Relaxed structures: P4/nmm LaCuOS(001) on I4mm BaSrTi2O6(110) [perovskite (100)]

2 cells of LaCuOS(001) on 1 of BaSrTi2O6(110), with [1-10] along [1-11]; the film is strained by +0.0% and −0.5% in the plane and +0.3% along its normal. The learned potential PET-MAD placed the film on the substrate, for up to three pairs of terminations. DFT then relaxed up to 6 Å on each side of the interface, with the rest of the substrate held and the rest of the film rigid, and the same atoms of each slab alone.

The interface (5 Ba, 12 Cu, 12 La, 42 O, 12 S, 5 Sr and 10 Ti atoms), relaxed in r2SCAN+rVV10:
98
Lattice="5.5915 0 0 -0.0288 5.5914 0 0 0 57.6" pbc="T T F"
O 4.052 1.434 6.645
O 1.266 4.208 6.64
O 1.283 1.476 6.652
O 4.03 4.243 6.657
Ti 2.86 0.03 6.758
Ti 0.057 2.826 6.756
Sr 2.8 2.828 8.479
O 2.732 0.042 8.616
Ba 5.584 0.033 8.559
O 5.501 2.837 8.615
Ti 2.846 0.019 10.609
O 1.295 1.448 10.6
O 4.104 1.436 10.582
Ti 0.034 2.813 10.609
O 1.292 4.233 10.598
O 4.089 4.255 10.588
O 2.739 0.049 12.554
Sr 5.584 0.007 12.554
Ba 2.758 2.819 12.554
O 5.528 2.852 12.554
O 1.331 1.457 14.526
O 4.134 1.45 14.531
Ti -0.013 2.795 14.526
O 1.324 4.246 14.521
O 4.112 4.253 14.526
Ti 2.768 5.59 14.526
Ba 5.568 0.024 16.498
O 2.747 0.056 16.498
Sr 2.774 2.803 16.498
O 5.521 2.845 16.498
O 1.331 1.457 18.47
O 4.134 1.45 18.465
Ti -0.013 2.795 18.47
O 1.324 4.246 18.475
O 4.112 4.253 18.47
Ti 2.768 5.59 18.47
O 2.75 0.044 20.433
Sr 5.567 0.03 20.427
Ba 2.749 2.83 20.42
O 5.531 2.836 20.433
Ti 2.752 0.059 22.422
O 1.347 1.422 22.413
O 4.14 1.435 22.435
Ti 5.534 2.856 22.422
O 1.341 4.22 22.421
O 4.143 4.232 22.409
Sr 2.736 2.852 24.218
O 2.751 0.018 24.344
O 5.543 2.837 24.344
Ba 5.548 0.048 24.415
Cu 2.749 0.044 26.283
Cu 5.53 2.841 26.283
S 1.355 1.452 27.272
S 4.117 4.228 27.274
La 4.135 1.444 28.986
La 1.327 4.237 28.986
O 2.745 0.045 30.25
O 5.541 0.045 30.261
O 2.731 2.841 30.265
O 5.527 2.841 30.25
La 1.34 1.443 31.53
La 4.122 4.239 31.53
S 4.135 1.444 33.152
S 1.325 4.239 33.152
Cu 2.744 0.047 34.506
Cu 5.539 0.047 34.505
Cu 2.729 2.843 34.505
Cu 5.525 2.843 34.506
S 1.339 1.444 35.86
S 4.12 4.239 35.86
La 4.133 1.444 37.48
La 1.323 4.239 37.48
O 5.539 0.047 38.749
O 2.729 2.843 38.749
O 2.742 0.046 38.753
O 5.523 2.841 38.753
La 1.339 1.446 40.021
La 4.12 4.241 40.021
S 4.135 1.444 41.642
S 1.325 4.239 41.642
Cu 2.744 0.047 42.996
Cu 5.539 0.047 42.995
Cu 2.729 2.843 42.995
Cu 5.525 2.843 42.996
S 1.339 1.444 44.35
S 4.12 4.239 44.35
La 4.134 1.444 45.946
La 1.323 4.24 45.946
O 2.743 0.047 47.214
O 5.54 0.046 47.226
O 2.73 2.842 47.226
O 5.525 2.843 47.214
La 1.338 1.446 48.474
La 4.12 4.241 48.474
S 4.14 1.432 50.228
S 1.33 4.228 50.228
Cu 5.546 0.034 51.013
Cu 2.735 2.83 51.013

The strained slab of P4/nmm LaCuOS(001) alone (12 Cu, 12 La, 12 O and 12 S atoms), relaxed in r2SCAN+rVV10:
48
Lattice="5.5915 0 0 -0.0288 5.5914 0 0 0 38.4" pbc="T T F"
Cu 2.745 0.033 6.912
Cu 5.527 2.828 6.912
S 1.34 1.431 7.682
S 4.121 4.226 7.682
La 4.125 1.442 9.444
La 1.315 4.237 9.444
O 2.735 0.043 10.71
O 5.531 0.043 10.72
O 2.721 2.838 10.72
O 5.516 2.838 10.71
La 1.33 1.441 11.985
La 4.111 4.237 11.985
S 4.125 1.442 13.602
S 1.315 4.238 13.602
Cu 2.734 0.045 14.956
Cu 5.529 0.045 14.955
Cu 2.719 2.841 14.955
Cu 5.515 2.841 14.956
S 1.329 1.442 16.31
S 4.11 4.237 16.31
La 4.123 1.442 17.93
La 1.313 4.238 17.93
O 2.732 0.044 19.202
O 5.529 0.045 19.198
O 2.719 2.841 19.198
O 5.513 2.839 19.202
La 1.329 1.444 20.471
La 4.11 4.239 20.471
S 4.125 1.442 22.091
S 1.315 4.238 22.091
Cu 2.734 0.045 23.445
Cu 5.529 0.045 23.444
Cu 2.719 2.841 23.444
Cu 5.515 2.841 23.445
S 1.329 1.442 24.799
S 4.11 4.237 24.799
La 4.123 1.442 26.395
La 1.313 4.238 26.395
O 2.733 0.045 27.664
O 5.529 0.044 27.675
O 2.719 2.84 27.675
O 5.514 2.841 27.664
La 1.328 1.444 28.923
La 4.109 4.24 28.923
S 4.13 1.43 30.677
S 1.32 4.226 30.677
Cu 5.535 0.033 31.462
Cu 2.725 2.828 31.462

The interface (5 Ba, 12 Cu, 12 La, 42 O, 12 S, 5 Sr and 10 Ti atoms), relaxed in r2SCAN+rVV10:
98
Lattice="5.5915 0 0 -0.0288 5.5914 0 0 0 57.6" pbc="T T F"
O 2.719 0.034 6.714
Ba 2.768 2.816 6.704
O 5.54 2.867 6.714
Sr 0 0.008 6.989
Ti 2.793 0.007 8.611
O 4.146 1.434 8.623
O 1.347 1.451 8.639
Ti -0.013 2.805 8.611
O 4.117 4.235 8.636
O 1.335 4.23 8.655
O 2.752 0.059 10.641
O 5.513 2.838 10.642
Ba 5.572 0.024 10.668
Sr 2.778 2.807 10.664
O 1.331 1.457 12.598
O 4.134 1.45 12.593
Ti -0.013 2.795 12.598
O 1.324 4.246 12.603
O 4.112 4.253 12.598
Ti 2.768 5.59 12.598
O 2.739 0.049 14.569
Sr 5.584 0.007 14.569
Ba 2.758 2.819 14.569
O 5.528 2.852 14.569
O 1.331 1.457 16.541
O 4.134 1.45 16.546
Ti -0.013 2.795 16.541
O 1.324 4.246 16.536
O 4.112 4.253 16.541
Ti 2.768 5.59 16.541
Ba 5.568 0.024 18.513
O 2.747 0.056 18.513
Sr 2.774 2.803 18.513
O 5.521 2.845 18.513
O 1.345 1.482 20.47
O 4.152 1.474 20.474
Ti 5.55 2.757 20.471
O 1.34 4.273 20.486
O 4.117 4.269 20.479
Ti 2.738 5.553 20.471
O 2.773 0.063 22.45
O 5.548 2.869 22.449
Ba 2.736 2.816 22.465
Sr 5.508 5.589 22.502
O 1.363 1.453 24.337
O 4.19 4.294 24.33
O 4.209 1.486 24.396
Ti 5.464 2.756 24.364
O 1.384 4.297 24.395
Ti 2.651 5.556 24.363
Cu 1.462 1.549 26.249
Cu 4.265 4.368 26.242
S 2.866 0.15 27.239
S 0.055 2.948 27.238
La 0.075 0.162 28.922
La 2.857 2.958 28.918
O 1.467 1.561 30.182
O 4.262 1.561 30.201
O 1.452 4.356 30.201
O 4.247 4.356 30.183
La 2.872 0.163 31.464
La 0.062 2.959 31.464
S 0.077 0.165 33.088
S 2.858 2.961 33.088
Cu 1.467 1.563 34.442
Cu 4.262 1.564 34.441
Cu 1.452 4.359 34.441
Cu 4.248 4.359 34.442
S 2.872 0.165 35.796
S 0.062 2.96 35.796
La 0.075 0.165 37.416
La 2.856 2.961 37.416
O 1.465 1.562 38.688
O 4.262 1.564 38.685
O 1.452 4.36 38.685
O 4.247 4.358 38.688
La 2.872 0.167 39.957
La 0.062 2.962 39.957
S 0.077 0.165 41.578
S 2.858 2.961 41.578
Cu 1.467 1.563 42.932
Cu 4.262 1.564 42.931
Cu 1.452 4.359 42.931
Cu 4.248 4.359 42.932
S 2.872 0.165 44.286
S 0.062 2.96 44.286
La 0.075 0.165 45.882
La 2.857 2.961 45.882
O 1.467 1.563 47.15
O 4.263 1.562 47.161
O 1.453 4.358 47.161
O 4.248 4.359 47.15
La 2.871 0.167 48.41
La 0.061 2.962 48.41
S 0.082 0.153 50.163
S 2.863 2.949 50.163
Cu 4.269 1.551 50.949
Cu 1.459 4.347 50.949
